Relaxed crystal structures

LiUF6 (R-3), relaxed in r2SCAN+U:
{"group": "R-3", "cell": {"a": 5.221, "c": 14.339}, "sites": [["U", "3a", 0, 0, 0], ["Li", "3b", 0, 0, 0.5], ["F", "18f", 0.0373, 0.3424, 0.0841]]}

Li2UF6 (P321), relaxed in r2SCAN+U:
{"group": "P321", "cell": {"a": 5.473, "c": 3.801}, "sites": [["Li", "2d", "1/3", "2/3", 0.3094], ["U", "1a", 0, 0, 0], ["F", "3e", 0.5939, 0, 0], ["F", "3f", 0.27, 0, 0.5]]}

Li2UF6 (P31m), relaxed in r2SCAN+U:
{"group": "P31m", "cell": {"a": 5.464, "c": 3.834}, "sites": [["Li", "2b", "1/3", "2/3", 0.325], ["U", "1a", 0, 0, -0.0202], ["F", "3c", 0.5946, 0, 0.0308], ["F", "3c", 0.2701, 0, 0.5003]]}

Li2UF6 (P31m), relaxed in HSE06:
{"group": "P31m", "cell": {"a": 5.551, "c": 3.8}, "sites": [["Li", "2b", "1/3", "2/3", 0.325], ["U", "1a", 0, 0, -0.0055], ["F", "3c", 0.6022, 0, 0.0481], ["F", "3c", 0.2663, 0, 0.5154]]}

Li2UF5 (Cmmm), relaxed in r2SCAN+U:
{"group": "Cmmm", "cell": {"a": 3.877, "b": 11.131, "c": 3.907}, "sites": [["U", "2a", 0, 0, 0], ["Li", "4j", 0, 0.3272, 0.5], ["F", "2c", 0.5, 0, 0.5], ["F", "4i", 0, 0.3592, 0], ["F", "4j", 0, 0.1513, 0.5]]}

Li3UF6 (P4mm), relaxed in r2SCAN+U:
{"group": "P4mm", "cell": {"a": 3.986, "c": 7.534}, "sites": [["U", "1a", 0, 0, 0], ["Li", "1b", 0.5, 0.5, 0.2857], ["Li", "2c", 0.5, 0, 0.5822], ["F", "2c", 0.5, 0, 0.1965], ["F", "2c", 0.5, 0, 0.8368], ["F", "1a", 0, 0, 0.5701], ["F", "1b", 0.5, 0.5, 0.5212]]}
